Relaxed structures: Pmmn Cu3Sn(100) on P63/mmc Mg(0001)

2 cells of Cu3Sn(100) on 6 of Mg(0001), with [010] along [1-100]; the film is strained by −0.3% and −0.9% in the plane and +0.8% along its normal. The learned potential PET-MAD placed the film on the substrate, for up to three pairs of terminations. DFT then relaxed up to 6 Å on each side of the interface, with the rest of the substrate held and the rest of the film rigid, and the same atoms of each slab alone.

The interface (36 Cu, 30 Mg and 12 Sn atoms), relaxed in r2SCAN+rVV10:
78
Lattice="0 5.4417 0 -9.4253 0 0 0 0 38.4" pbc="T T F"
Mg -7.854 0.907 7.335
Mg -4.713 0.907 7.335
Mg -1.571 0.907 7.335
Mg -6.283 3.628 7.335
Mg -3.142 3.628 7.335
Mg 0 3.628 7.335
Mg -9.424 1.813 9.951
Mg -6.282 1.813 9.951
Mg -3.14 1.813 9.951
Mg -7.853 4.534 9.951
Mg -4.711 4.534 9.951
Mg -1.57 4.534 9.951
Mg -7.854 0.907 12.549
Mg -4.713 0.907 12.549
Mg -1.571 0.907 12.549
Mg -6.284 3.628 12.549
Mg -3.142 3.628 12.549
Mg 0 3.628 12.549
Mg -3.152 1.853 15.048
Mg -9.415 1.822 15.106
Mg -6.308 1.817 15.1
Mg -7.868 4.541 15.108
Mg -4.715 4.538 15.151
Mg -1.577 4.536 15.157
Mg -4.666 1.039 17.523
Mg -1.651 1.047 17.527
Mg -7.873 0.821 17.65
Mg -9.374 3.611 17.699
Mg -6.351 3.637 17.661
Mg -3.161 3.618 17.769
Cu -3.192 1.623 19.867
Cu -7.843 4.224 19.924
Cu -0.999 2.845 20.027
Cu -5.509 2.862 20.042
Sn -0.755 0.123 20.054
Sn -5.559 0.151 20.062
Cu -7.846 1.717 20.095
Cu -3.148 4.31 20.233
Cu -8.539 0.197 22.214
Cu -1.663 1.528 22.206
Cu -6.364 1.561 22.242
Sn -8.727 2.93 22.243
Cu -6.372 4.261 22.231
Cu -3.857 0.182 22.269
Sn -3.987 2.873 22.269
Cu -1.646 4.273 22.275
Sn -5.508 0.194 24.425
Sn -0.785 0.197 24.423
Cu -7.857 1.538 24.391
Cu -3.128 1.52 24.416
Cu -5.706 2.921 24.398
Cu -0.976 2.909 24.395
Cu -7.856 4.301 24.403
Cu -3.142 4.283 24.411
Sn -8.725 2.912 26.538
Sn -4.012 2.912 26.538
Cu -8.541 0.192 26.59
Cu -3.829 0.192 26.59
Cu -6.382 1.568 26.575
Cu -1.67 1.568 26.575
Cu -6.384 4.255 26.574
Cu -1.671 4.255 26.574
Sn -5.54 0.193 28.708
Sn -0.827 0.193 28.708
Cu -7.89 1.611 28.723
Cu -3.178 1.611 28.723
Cu -5.617 2.914 28.707
Cu -0.905 2.914 28.707
Cu -7.892 4.214 28.722
Cu -3.179 4.214 28.722
Cu -8.563 0.193 30.786
Cu -3.851 0.193 30.786
Cu -6.361 1.59 30.792
Cu -1.649 1.59 30.792
Cu -6.363 4.236 30.79
Cu -1.651 4.236 30.79
Sn -8.708 2.915 31.124
Sn -3.995 2.915 31.124

The strained slab of Pmmn Cu3Sn(100) alone (36 Cu and 12 Sn atoms), relaxed in r2SCAN+rVV10:
48
Lattice="0 5.4417 0 -9.4253 0 0 0 0 25.6" pbc="T T F"
Sn -5.539 0.203 7.124
Sn -0.826 0.203 7.124
Cu -7.872 1.56 7.43
Cu -3.159 1.56 7.431
Cu -5.667 2.924 7.427
Cu -0.954 2.924 7.427
Cu -7.872 4.288 7.431
Cu -3.159 4.289 7.431
Cu -8.627 0.203 9.504
Cu -3.914 0.203 9.505
Cu -6.351 1.501 9.528
Cu -1.639 1.501 9.528
Sn -8.72 2.924 9.529
Sn -4.008 2.924 9.529
Cu -6.351 4.347 9.527
Cu -1.639 4.347 9.527
Sn -5.49 0.203 11.732
Sn -0.778 0.203 11.732
Cu -7.853 1.543 11.681
Cu -3.14 1.543 11.681
Cu -5.7 2.924 11.681
Cu -0.988 2.924 11.681
Cu -7.853 4.305 11.681
Cu -3.141 4.305 11.681
Sn -8.725 2.923 13.838
Sn -4.012 2.923 13.838
Cu -8.541 0.203 13.89
Cu -3.829 0.203 13.89
Cu -6.382 1.58 13.875
Cu -1.67 1.58 13.875
Cu -6.384 4.267 13.873
Cu -1.672 4.267 13.873
Sn -5.54 0.204 16.007
Sn -0.828 0.204 16.007
Cu -7.89 1.622 16.023
Cu -3.178 1.622 16.023
Cu -5.618 2.925 16.007
Cu -0.905 2.925 16.007
Cu -7.892 4.225 16.022
Cu -3.179 4.225 16.022
Cu -8.563 0.204 18.085
Cu -3.851 0.204 18.085
Cu -6.361 1.602 18.092
Cu -1.649 1.602 18.092
Cu -6.363 4.247 18.09
Cu -1.651 4.247 18.09
Sn -8.708 2.926 18.423
Sn -3.995 2.926 18.423
